Relaxed surfaces of Sc3BiTe2 (Cmcm)

Miller indices refer to the conventional cell with roughly a = 12.4 Å, b = 7.2 Å, c = 6.8 Å. A slab's termination, or an adsorbate's site, needn't be the most stable one. Unless it was free, the lattice is the bulk crystal's, which may come from another functional.

A (312) slab (10 Bi, 30 Sc and 20 Te atoms), relaxed in r2SCAN+rVV10:
60
Lattice="9.9768 0 0 -0.0058 12.5951 0 0 0 25.6924" pbc="T T F"
Bi 0.727 2.082 7.301
Te 0.828 6.311 7.42
Te 0.804 10.498 7.427
Sc 2.755 0.022 7.978
Sc 2.723 4.14 7.978
Sc 2.801 8.441 8.004
Bi 4.985 10.518 7.96
Te 4.975 2.115 8.07
Sc 7.909 2.166 8.132
Sc 7.932 6.144 8.11
Te 4.979 6.267 8.081
Sc 7.917 10.575 8.111
Bi 8.249 8.373 9.901
Te 8.266 0.038 10.004
Te 8.286 4.182 10.087
Sc 5.315 0.001 10.226
Sc 5.335 4.183 10.24
Sc 5.285 8.418 10.219
Sc 0.367 2.09 10.335
Sc 0.351 6.3 10.368
Sc 0.335 10.499 10.367
Bi 2.401 4.194 10.809
Te 2.382 8.401 10.804
Te 2.386 12.592 10.803
Bi 5.582 2.092 12.385
Te 5.577 6.303 12.372
Te 5.559 10.498 12.377
Sc 7.637 -0.001 12.846
Sc 2.645 6.296 12.846
Sc 7.645 8.403 12.78
Sc 2.634 10.495 12.839
Sc 2.656 2.098 12.854
Sc 7.622 4.19 12.913
Te 9.708 2.095 13.315
Te 9.69 6.29 13.32
Bi 9.685 10.501 13.307
Te 2.905 0.001 14.89
Te 2.909 4.192 14.888
Bi 2.889 8.399 14.883
Sc 4.955 2.094 15.325
Sc 4.939 6.293 15.325
Sc 4.923 10.503 15.358
Sc 0.006 4.175 15.473
Sc 9.932 8.41 15.453
Sc 9.953 12.592 15.466
Te 6.982 8.411 15.606
Te 7.001 12.555 15.689
Bi 7.018 4.22 15.791
Sc 7.351 2.018 17.582
Te 0.312 6.326 17.612
Sc 7.336 6.449 17.582
Sc 7.359 10.427 17.56
Te 0.316 10.478 17.623
Bi 0.305 2.074 17.733
Sc 2.49 4.152 17.689
Sc 2.567 8.453 17.715
Sc 2.535 12.571 17.714
Te 4.487 2.095 18.265
Te 4.463 6.282 18.272
Bi 4.564 10.51 18.392

A (310) slab (6 Bi, 18 Sc and 12 Te atoms), relaxed in r2SCAN+rVV10:
36
Lattice="6.8335 0 0 0 12.5951 0 0 0 24.6037" pbc="T T F"
Bi 5.125 10.491 7.347
Te 5.125 2.114 7.448
Te 5.125 6.297 7.455
Sc 3.524 4.194 8.774
Sc 6.727 4.194 8.774
Sc 3.547 8.434 8.759
Sc 6.704 8.434 8.759
Sc 3.546 12.569 8.752
Sc 6.705 12.569 8.752
Bi 1.708 2.08 9.78
Te 1.708 6.319 9.812
Te 1.708 10.499 9.846
Bi 5.125 4.199 11.175
Te 5.125 8.406 11.162
Te 5.125 12.589 11.161
Sc 0.006 2.091 12.296
Sc 3.411 2.091 12.296
Sc 0 6.3 12.302
Sc 3.417 6.3 12.302
Sc 3.423 10.509 12.308
Sc 6.827 10.509 12.308
Te 1.708 0.01 13.443
Te 1.708 4.194 13.442
Bi 1.708 8.401 13.429
Te 5.125 2.101 14.758
Te 5.125 6.281 14.792
Bi 5.125 10.519 14.824
Sc 0.13 4.165 15.844
Sc 3.287 4.165 15.844
Sc 0.107 8.406 15.83
Sc 3.31 8.406 15.83
Sc 0.129 0.031 15.851
Sc 3.288 0.031 15.851
Te 1.708 6.303 17.149
Te 1.708 10.486 17.156
Bi 1.708 2.109 17.257

A (011) slab (10 Bi, 30 Sc and 20 Te atoms), relaxed in r2SCAN+rVV10:
60
Lattice="9.9797 0 0 0 12.5881 0 0 0 25.6935" pbc="T T F"
Bi 0.411 0 7.306
Te 0.512 4.186 7.413
Te 0.512 8.402 7.413
Bi 4.687 0 7.949
Sc 2.445 2.012 7.973
Sc 2.466 6.294 8.004
Sc 2.445 10.576 7.973
Sc 7.599 0 8.133
Sc 7.623 4.14 8.118
Te 4.672 4.198 8.078
Te 4.672 8.391 8.078
Sc 7.623 8.448 8.118
Te 7.968 2.094 10.015
Bi 7.96 6.294 9.967
Te 7.968 10.494 10.015
Sc 5.016 2.066 10.219
Sc 4.993 6.294 10.246
Sc 5.016 10.522 10.219
Sc 0.058 0 10.342
Sc 0.043 4.175 10.361
Sc 0.043 8.413 10.361
Te 2.092 2.093 10.8
Bi 2.075 6.294 10.814
Te 2.092 10.495 10.8
Bi 5.259 0 12.393
Te 5.274 4.186 12.378
Te 5.274 8.402 12.378
Sc 2.34 0 12.847
Sc 7.329 2.084 12.847
Sc 2.34 4.193 12.847
Sc 7.329 6.294 12.847
Sc 2.34 8.395 12.847
Sc 7.329 10.504 12.847
Bi 9.4 0 13.301
Te 9.385 4.186 13.315
Te 9.385 8.402 13.315
Te 2.587 2.093 14.894
Bi 2.604 6.294 14.879
Te 2.587 10.495 14.894
Sc 4.636 4.175 15.333
Sc 4.636 8.413 15.333
Sc 4.621 0 15.351
Sc 9.666 6.294 15.447
Sc 9.643 2.066 15.474
Sc 9.643 10.522 15.474
Te 6.691 2.094 15.679
Bi 6.699 6.294 15.727
Te 6.691 10.494 15.679
Sc 7.059 0 17.561
Sc 7.036 4.14 17.575
Te 0.007 4.198 17.615
Te 0.007 8.391 17.615
Sc 7.036 8.448 17.575
Bi 9.972 0 17.745
Sc 2.234 2.012 17.721
Sc 2.213 6.294 17.69
Sc 2.234 10.576 17.721
Te 4.167 4.186 18.281
Te 4.167 8.402 18.281
Bi 4.268 0 18.387

A (010) slab (6 Bi, 18 Sc and 12 Te atoms), relaxed in r2SCAN+rVV10:
36
Lattice="6.8335 0 0 0 12.5881 0 0 0 24.6083" pbc="T T F"
Bi 1.708 0 7.351
Te 1.708 4.219 7.451
Te 1.708 8.369 7.451
Sc 0.13 2.067 8.752
Sc 3.287 2.067 8.752
Sc 0.101 6.294 8.778
Sc 3.316 6.294 8.778
Sc 0.13 10.521 8.752
Sc 3.287 10.521 8.752
Bi 5.125 0 9.81
Te 5.125 4.177 9.816
Te 5.125 8.411 9.816
Te 1.708 2.094 11.162
Bi 1.708 6.294 11.178
Te 1.708 10.495 11.162
Sc 0 0 12.304
Sc 3.417 0 12.304
Sc 0 4.179 12.304
Sc 3.417 4.179 12.304
Sc 0 8.409 12.304
Sc 3.417 8.409 12.304
Te 5.125 2.094 13.447
Bi 5.125 6.294 13.43
Te 5.125 10.495 13.447
Bi 1.708 0 14.799
Te 1.708 4.177 14.792
Te 1.708 8.411 14.792
Sc 3.517 6.294 15.83
Sc 6.733 6.294 15.83
Sc 3.547 2.067 15.856
Sc 6.704 2.067 15.856
Sc 3.547 10.521 15.856
Sc 6.704 10.521 15.856
Te 5.125 4.219 17.157
Te 5.125 8.369 17.157
Bi 5.125 0 17.258

A (311) slab (16 Bi, 48 Sc and 32 Te atoms), relaxed in r2SCAN+rVV10:
96
Lattice="9.9768 0 0 -4.0589 19.5423 0 0 0 27.7356" pbc="T T F"
Sc 7.33 1.936 7.848
Sc 0.793 18.507 7.783
Sc 2.722 8.597 7.889
Bi 4.822 6.896 8.56
Bi 2.791 16.719 8.611
Te 9.463 0.381 8.748
Te 2.082 3.676 8.704
Te 7.451 10.211 8.709
Te 0.092 13.489 8.739
Bi 3.362 10.986 9.131
Sc 2.352 0.829 9.229
Sc 4.959 4.019 9.195
Te 7.92 4.369 9.237
Sc 7.645 7.357 9.214
Te 0.551 7.568 9.249
Sc 0.335 10.592 9.193
Sc 2.96 13.833 9.249
Te -1.422 17.411 9.22
Te 5.869 14.149 9.291
Sc 5.652 16.999 9.294
Bi 5.236 1.136 9.523
Sc 2.657 5.91 10.546
Sc 5.341 9.215 10.534
Sc 0.016 2.709 10.607
Sc -1.995 12.489 10.556
Sc 0.632 15.749 10.584
Sc 3.291 18.932 10.686
Te 4.696 4.282 12.047
Te 7.342 7.547 12.01
Bi 0.03 10.809 12.031
Bi 2.048 1.041 12.077
Te 2.665 14.079 12.051
Te 5.334 17.326 12.073
Sc 7.646 4.594 12.232
Sc 0.322 7.854 12.209
Sc 2.982 11.111 12.159
Sc 5.628 14.374 12.23
Sc -1.703 17.638 12.227
Sc 4.995 1.339 12.43
Te 3.276 8.162 12.412
Te 7.933 1.658 12.548
Bi 0.61 4.924 12.519
Te 5.905 11.43 12.485
Bi -1.42 14.701 12.514
Te 1.213 17.937 12.578
Sc 5.31 6.506 13.848
Sc -2.026 9.771 13.841
Sc 9.973 0 13.895
Sc 2.638 3.265 13.887
Sc 0.612 13.023 13.856
Sc 3.276 16.291 13.879
Bi 7.338 4.847 15.217
Te 0.014 8.113 15.188
Te 2.675 11.376 15.158
Bi 5.309 14.613 15.222
Te 4.672 1.609 15.324
Sc 2.953 8.432 15.306
Te -2.016 17.883 15.25
Sc 7.625 1.917 15.527
Sc 0.301 5.178 15.504
Sc 5.592 11.676 15.508
Sc -1.739 14.939 15.506
Sc 0.906 18.203 15.576
Te 0.605 2.224 15.726
Te 3.251 5.489 15.689
Bi 5.899 8.73 15.658
Te -1.446 11.988 15.663
Te 1.223 15.234 15.685
Bi 3.859 18.505 15.705
Sc 7.931 7.063 17.129
Sc 0.598 10.381 17.05
Sc 2.607 0.557 17.201
Sc 5.29 3.861 17.19
Sc 3.256 13.565 17.152
Sc 5.884 16.825 17.18
Bi 2.711 8.635 18.213
Sc -1.764 12.315 18.442
Te -1.981 15.164 18.445
Te 7.397 2.203 18.486
Sc 0.302 2.414 18.522
Te 0.028 5.403 18.499
Sc 2.988 5.752 18.54
Sc 5.595 8.942 18.506
Te 5.311 11.903 18.516
Sc 0.928 15.481 18.487
Sc 3.553 18.722 18.543
Bi 0.526 18.328 18.605
Te 5.866 6.095 19.031
Te -1.516 9.39 18.987
Te 3.797 15.825 18.996
Te -3.563 19.103 19.026
Bi 1.097 12.594 19.124
Bi 3.125 2.875 19.175
Sc 5.225 1.174 19.846
Sc 0.617 7.835 19.888
Sc 3.095 10.807 19.953

A (211) slab (12 Bi, 36 Sc and 24 Te atoms), relaxed in r2SCAN+rVV10:
72
Lattice="9.9797 0 0 -0.6214 16.0521 0 0 0 27.2557" pbc="T T F"
Te 2.878 1.277 7.706
Sc -0.316 9.797 8.022
Bi 1.674 11.746 8.075
Te 5.083 14.023 8.445
Sc 2.375 14.588 8.384
Bi 7.33 10.988 8.927
Sc 4.454 11.173 8.945
Sc 4.597 3.077 9.045
Te 4.132 8.275 8.988
Te 6.714 5.032 9.565
Sc 6.988 8.041 9.59
Te -0.025 7.579 9.668
Sc 6.693 15.963 9.747
Bi 9.358 1.839 10.082
Sc -0.418 12.586 10.134
Sc 9.602 4.742 10.233
Te 2.543 4.54 10.284
Sc 2.282 1.593 10.629
Sc 1.994 9.632 10.564
Te 1.483 14.681 11.045
Bi 5.212 1.254 11.148
Sc 4.642 6.423 11.25
Sc 4.447 14.332 11.395
Te 4.077 11.442 11.733
Te 7.408 14.053 11.693
Sc 7.325 3.194 11.941
Sc 7.043 11.147 11.966
Bi 6.719 8.219 12.433
Te 0.002 10.904 12.379
Sc 9.952 0.082 12.508
Sc 9.667 7.975 12.614
Bi 2.612 7.791 12.918
Te 9.346 5.057 13.038
Sc 2.321 4.83 13.192
Sc 2.037 12.873 13.284
Te 2.05 1.892 13.64
Te 5.279 4.589 13.616
Sc 4.671 9.66 13.972
Sc 5.009 1.651 14.064
Te 7.963 1.424 14.218
Bi 4.096 14.742 14.338
Sc 7.021 14.558 14.641
Sc 7.357 6.399 14.748
Bi -0.011 14.314 14.823
Te 6.706 11.629 14.877
Sc 0.004 3.287 15.315
Sc -0.335 11.386 15.29
Te 2.631 11.092 15.523
Te 9.28 8.48 15.563
Sc 2.261 8.201 15.861
Sc 2.688 0.058 16.006
Bi 2.117 5.227 16.107
Te 5.225 7.852 16.211
Sc 5.047 4.888 16.627
Sc 4.714 12.901 16.691
Sc 7.707 1.739 17.022
Te 4.787 1.941 16.972
Sc 7.126 9.947 17.121
Bi 7.951 4.642 17.174
Sc 0.015 6.57 17.509
Te 6.733 14.954 17.588
Te 0.615 1.449 17.691
Sc -0.28 14.492 17.666
Sc 2.733 3.404 18.211
Sc 2.254 11.36 18.311
Bi 9.358 11.545 18.329
Te 2.576 14.258 18.267
Te 1.625 8.51 18.811
Sc 4.333 7.945 18.871
Bi 5.034 10.787 19.181
Sc 7.024 12.736 19.233
Te 4.452 5.204 19.55

A (510) slab (10 Bi, 30 Sc and 20 Te atoms), relaxed in r2SCAN+rVV10:
60
Lattice="6.8335 0 0 0 19.2413 0 0 0 27.6003" pbc="T T F"
Te 5.125 0.464 7.481
Bi 5.125 15.534 8.131
Sc 0.002 2.511 8.615
Sc 3.414 2.511 8.615
Te 1.708 4.841 8.774
Te 5.125 11.514 8.996
Sc 3.565 17.785 9.21
Sc 6.685 17.785 9.21
Te 5.125 7.448 9.638
Sc 3.546 13.818 9.941
Sc 6.704 13.818 9.941
Bi 1.708 0.689 9.993
Sc 3.525 9.689 10.658
Sc 6.726 9.689 10.658
Te 1.708 16.01 10.684
Bi 5.125 3.202 10.799
Sc 0.009 5.585 11.151
Sc 3.408 5.585 11.151
Te 1.708 11.942 11.35
Te 5.125 18.315 11.589
Bi 1.708 7.828 12.058
Te 5.125 14.243 12.313
Sc 0.014 1.346 12.364
Sc 3.403 1.346 12.364
Te 1.708 3.725 12.892
Bi 5.125 10.113 13.025
Sc 0.009 16.518 13.102
Sc 3.408 16.518 13.102
Te 5.125 5.964 13.624
Sc 0 12.368 13.8
Sc 3.417 12.368 13.8
Te 1.708 18.773 13.976
Sc 3.426 8.219 14.498
Sc 6.825 8.219 14.498
Bi 1.708 14.624 14.575
Te 5.125 1.77 14.708
Sc 3.43 4.15 15.237
Sc 6.82 4.15 15.237
Te 1.708 10.494 15.287
Bi 5.125 16.909 15.543
Te 1.708 6.422 16.011
Te 5.125 12.795 16.25
Sc 3.426 19.152 16.449
Sc 6.824 19.152 16.449
Bi 1.708 2.293 16.802
Te 5.125 8.727 16.916
Sc 0.108 15.048 16.943
Sc 3.309 15.048 16.943
Bi 5.125 4.806 17.608
Sc 0.129 10.919 17.659
Sc 3.287 10.919 17.659
Te 1.708 17.288 17.962
Sc 0.148 6.952 18.39
Sc 3.268 6.952 18.39
Te 1.708 13.223 18.605
Te 5.125 0.654 18.826
Sc 3.419 2.984 18.985
Sc 6.831 2.984 18.985
Bi 1.708 9.203 19.469
Te 1.708 5.031 20.12

A (311) slab (8 Bi, 24 Sc and 16 Te atoms), relaxed in r2SCAN+rVV10 with the first 21 atoms held:
48
Lattice="9.9797 0 0 2.0289 9.7683 0 0 0 27.7284" pbc="T T F"
Bi 9.387 2.219 11.998
Te 6.731 5.482 11.999
Te 4.08 8.732 11.991
Sc 2.34 1.904 12.263
Sc 9.669 5.154 12.256
Sc 7.019 8.423 12.271
Bi 5.272 1.59 12.528
Te 2.628 4.845 12.536
Te 9.957 8.094 12.528
Sc 0 0 13.868
Sc 7.329 3.25 13.861
Sc 4.679 6.518 13.875
Te 2.052 1.674 15.208
Te 9.381 4.923 15.2
Bi 6.736 8.179 15.207
Sc 4.99 1.346 15.465
Sc 2.34 4.614 15.479
Sc 9.669 7.864 15.472
Te 7.928 1.037 15.745
Te 5.278 4.286 15.737
Bi 2.622 7.549 15.737
Sc 2.058 4.395 7.776
Sc 9.442 7.674 7.829
Bi 4.144 6.095 8.551
Te 6.754 2.781 8.703
Te 11.489 9.343 8.691
Sc 9.633 2.459 9.155
Sc 6.997 5.678 9.156
Sc 4.373 8.945 9.212
Te 2.629 2.081 9.251
Bi 9.91 5.365 9.332
Te 7.266 8.662 9.278
Sc 7.314 0.571 10.597
Sc 4.68 3.806 10.568
Sc 2.052 7.06 10.606
Sc 9.966 2.696 17.143
Sc 7.32 5.962 17.148
Sc 4.693 9.207 17.179
Te 4.745 1.147 18.433
Te 9.342 7.694 18.443
Sc 7.636 0.799 18.522
Sc 4.973 4.054 18.526
Bi 2.111 4.271 18.534
Sc 2.351 7.311 18.564
Te 0.529 0.43 18.997
Te 5.229 6.95 19.004
Bi 7.831 3.665 19.143
Sc 9.909 5.374 19.829

A (621) slab (12 Bi, 36 Sc and 24 Te atoms), relaxed in r2SCAN+rVV10 with the first 33 atoms held:
72
Lattice="12.5951 0 0 6.2998 14.142 0 0 0 25.4295" pbc="T T F"
Te 6.297 9.813 10.813
Bi 10.504 9.812 10.814
Te 14.699 9.81 10.822
Sc 2.106 0.932 10.97
Sc 6.3 0.934 10.962
Sc 10.493 0.936 10.955
Te 4.201 6.2 11.103
Bi 8.395 6.198 11.111
Te 12.603 6.198 11.112
Sc 2.106 4.234 11.848
Sc 6.3 4.236 11.841
Sc 10.493 4.238 11.833
Bi 4.205 2.274 12.57
Te 8.399 2.272 12.578
Te 12.592 2.275 12.569
Sc 6.3 7.538 12.719
Sc 10.493 7.54 12.711
Sc 14.701 7.536 12.727
Bi 8.395 12.802 12.868
Te 12.603 12.801 12.868
Te 16.796 12.804 12.859
Sc 6.3 10.84 13.597
Sc 10.493 10.842 13.589
Sc 14.701 10.838 13.605
Bi 4.205 8.878 14.326
Te 8.399 8.876 14.334
Te 12.592 8.879 14.325
Sc 0 0 14.475
Sc 4.194 0.002 14.467
Sc 14.701 14.14 14.483
Te 6.303 5.263 14.625
Te 10.496 5.266 14.616
Bi 14.69 5.264 14.624
Bi 14.708 7.26 7.449
Te 6.296 7.227 7.542
Te 10.488 7.152 7.57
Sc 8.31 1.91 7.912
Sc 12.689 1.845 8.007
Sc 8.322 5.282 8.397
Sc 12.692 5.308 8.396
Sc 4.166 5.38 8.402
Te 2.204 3.28 9.031
Te 6.177 3.278 9.007
Bi 10.509 3.33 8.958
Sc 4.178 8.403 9.241
Sc 12.608 8.368 9.235
Bi 14.697 13.59 9.202
Sc 8.416 8.381 9.251
Te 6.309 13.577 9.323
Te 10.49 13.719 9.297
Sc 8.479 11.812 10.197
Sc 12.541 11.843 10.199
Sc 16.77 11.773 10.228
Sc 12.661 3.242 15.229
Sc 8.337 3.253 15.232
Sc 4.19 3.221 15.257
Te 2.107 1.36 16.11
Te 6.291 1.384 16.103
Bi 10.495 1.494 16.205
Sc 4.187 6.713 16.194
Sc 8.414 6.699 16.202
Sc 12.586 6.704 16.195
Te 6.399 11.813 16.423
Te 10.493 11.815 16.397
Bi 14.551 11.862 16.498
Sc 8.518 9.794 16.996
Sc 12.5 9.816 16.998
Sc 16.779 9.843 17.008
Sc 16.807 13.156 17.474
Te 6.305 7.941 17.85
Te 14.689 7.936 17.856
Bi 10.497 7.84 17.965

A (021) slab (16 Bi, 48 Sc and 32 Te atoms), relaxed in r2SCAN+rVV10:
96
Lattice="9.9768 0 0 4.0706 19.534 0 0 0 27.7411" pbc="T T F"
Sc 4.893 1.24 8.011
Sc 9.633 7.837 7.985
Sc 4.213 14.31 8.01
Bi 7.526 6.107 8.599
Bi 9.649 15.973 8.6
Te 10.211 2.903 8.709
Te 4.916 9.42 8.717
Te 12.172 12.587 8.745
Te 6.884 19.112 8.742
Sc 7.336 3.183 9.227
Bi 4.323 3.688 9.167
Sc 4.692 6.591 9.243
Sc 2.052 9.648 9.236
Bi 6.457 13.189 9.183
Sc 9.326 13.158 9.228
Sc 6.756 16.17 9.23
Sc 9.953 0.102 9.261
Te 7.09 0.236 9.329
Te 1.804 6.714 9.302
Te 9.054 10.196 9.296
Te 3.785 16.702 9.313
Sc 2.319 1.919 10.598
Sc 9.637 5.143 10.592
Sc 7.035 8.415 10.582
Sc 4.357 11.617 10.622
Sc 11.675 14.98 10.577
Sc 9.075 18.107 10.596
Te 7.603 3.488 12.047
Te 4.982 6.751 12.047
Te 9.652 13.266 12.041
Bi 0.302 0.24 12.064
Bi 2.312 9.992 12.065
Te 7.003 16.495 12.052
Sc 4.659 3.787 12.195
Sc 6.692 13.554 12.215
Sc 7.323 0.543 12.27
Sc 2.025 7.049 12.254
Sc 9.353 10.303 12.251
Sc 4.064 16.821 12.269
Te 4.383 0.839 12.493
Te 1.724 4.119 12.507
Bi 9.064 7.366 12.525
Te 6.423 10.621 12.516
Te 3.757 13.885 12.5
Bi 11.11 17.143 12.566
Sc 9.665 2.466 13.857
Sc 7.021 5.71 13.879
Sc 4.384 8.967 13.86
Sc 11.692 12.217 13.882
Sc 9.056 15.475 13.862
Sc 6.412 18.718 13.884
Te 7.623 0.811 15.248
Bi 4.967 4.042 15.175
Te 2.343 7.299 15.241
Te 9.654 10.564 15.225
Bi 7.012 13.818 15.216
Te 4.376 17.065 15.234
Sc 4.683 1.107 15.471
Sc 2.036 4.364 15.473
Sc 9.385 7.63 15.526
Sc 6.724 10.881 15.49
Sc 4.075 14.135 15.488
Sc 11.418 17.398 15.546
Bi 1.728 1.41 15.677
Te 9.074 4.689 15.69
Te 6.425 7.918 15.7
Bi 3.788 11.192 15.676
Te 11.095 14.433 15.695
Te 8.474 17.697 15.694
Sc 7.002 3.077 17.145
Sc 11.719 9.567 17.119
Sc 6.44 16.041 17.149
Sc 13.758 19.265 17.143
Sc 4.402 6.204 17.164
Sc 9.042 12.769 17.159
Te 4.916 1.414 18.412
Te 2.315 4.483 18.428
Te 7.023 10.988 18.445
Te 4.296 14.47 18.439
Sc 2.053 1.548 18.48
Sc 9.321 5.014 18.511
Sc 6.75 8.026 18.513
Sc 4.048 11.536 18.505
Sc 11.385 14.594 18.498
Sc 8.74 18.001 18.514
Bi 9.62 7.995 18.558
Bi 11.753 17.496 18.574
Te 9.193 2.072 18.999
Te 3.905 8.597 18.996
Te 11.161 11.764 19.024
Te 5.866 18.281 19.032
Bi 6.427 5.211 19.141
Bi 8.55 15.077 19.143
Sc 7.113 0.41 19.73
Sc 1.887 6.875 19.731
Sc 6.444 13.347 19.756

A (100) slab (4 Bi, 12 Sc and 8 Te atoms), relaxed in r2SCAN+rVV10:
24
Lattice="6.8335 0 0 0 7.2731 0 0 0 25.4009" pbc="T T F"
Te 1.708 2.275 7.268
Te 5.125 4.998 7.268
Sc 0 0 7.794
Sc 3.417 0 7.794
Sc 0 3.637 9.331
Sc 3.417 3.637 9.331
Bi 5.125 1.28 9.693
Bi 1.708 5.993 9.693
Te 1.708 2.438 11.568
Te 5.125 4.835 11.568
Sc 0 0 11.752
Sc 3.417 0 11.752
Sc 0 3.637 13.649
Sc 3.417 3.637 13.649
Te 5.125 1.199 13.833
Te 1.708 6.074 13.833
Bi 1.708 2.357 15.708
Bi 5.125 4.916 15.708
Sc 0 0 16.07
Sc 3.417 0 16.07
Sc 0 3.637 17.606
Sc 3.417 3.637 17.606
Te 5.125 1.362 18.133
Te 1.708 5.911 18.133

A (130) slab (10 Bi, 30 Sc and 20 Te atoms), relaxed in r2SCAN+rVV10 with the first 20 atoms held:
60
Lattice="6.8335 0 0 0 19.2292 0 0 0 27.5987" pbc="T T F"
Sc 0 4.13 12.206
Sc 3.417 4.13 12.206
Te 5.125 10.524 12.207
Te 1.708 16.935 12.211
Sc 0 0 13.002
Sc 3.417 0 13.002
Bi 5.125 6.411 13.007
Bi 1.708 12.818 12.996
Te 5.125 2.294 13.792
Te 1.708 8.705 13.796
Sc 0 15.1 13.797
Sc 3.417 15.1 13.797
Te 1.708 4.574 14.592
Sc 0 10.998 14.587
Sc 3.417 10.998 14.587
Te 5.125 17.393 14.587
Bi 1.708 0.457 15.377
Sc 0 6.868 15.382
Sc 3.417 6.868 15.382
Bi 5.125 13.279 15.387
Te 1.708 3.268 7.414
Bi 1.708 18.259 8.079
Sc 3.475 5.294 8.556
Sc 6.775 5.294 8.556
Te 5.125 7.644 8.859
Te 1.708 14.157 8.99
Sc 0.144 1.305 9.102
Sc 3.273 1.305 9.102
Te 1.708 10.123 9.747
Te 5.125 3.452 9.918
Sc 0.122 16.504 9.854
Sc 3.295 16.504 9.854
Bi 5.125 18.722 10.559
Bi 1.708 5.98 10.702
Sc 0.08 12.363 10.673
Sc 3.337 12.363 10.673
Sc 3.44 8.276 11.299
Sc 6.81 8.276 11.299
Te 5.125 14.645 11.343
Te 1.708 1.83 11.477
Te 5.125 9.172 16.113
Te 1.708 15.599 16.241
Sc 3.419 2.667 16.333
Sc 6.831 2.667 16.333
Te 5.125 5.012 16.841
Sc 3.528 17.877 16.916
Sc 6.722 17.877 16.916
Te 1.708 11.479 17.043
Bi 1.708 7.516 17.712
Sc 3.504 13.743 17.719
Sc 6.747 13.743 17.719
Bi 5.125 0.879 17.952
Sc 3.569 9.641 18.51
Sc 6.681 9.641 18.51
Te 5.125 16.024 18.607
Te 1.708 3.384 18.715
Sc 3.453 5.681 19.034
Sc 6.798 5.681 19.034
Te 5.125 11.966 19.422
Bi 5.125 7.757 20.269
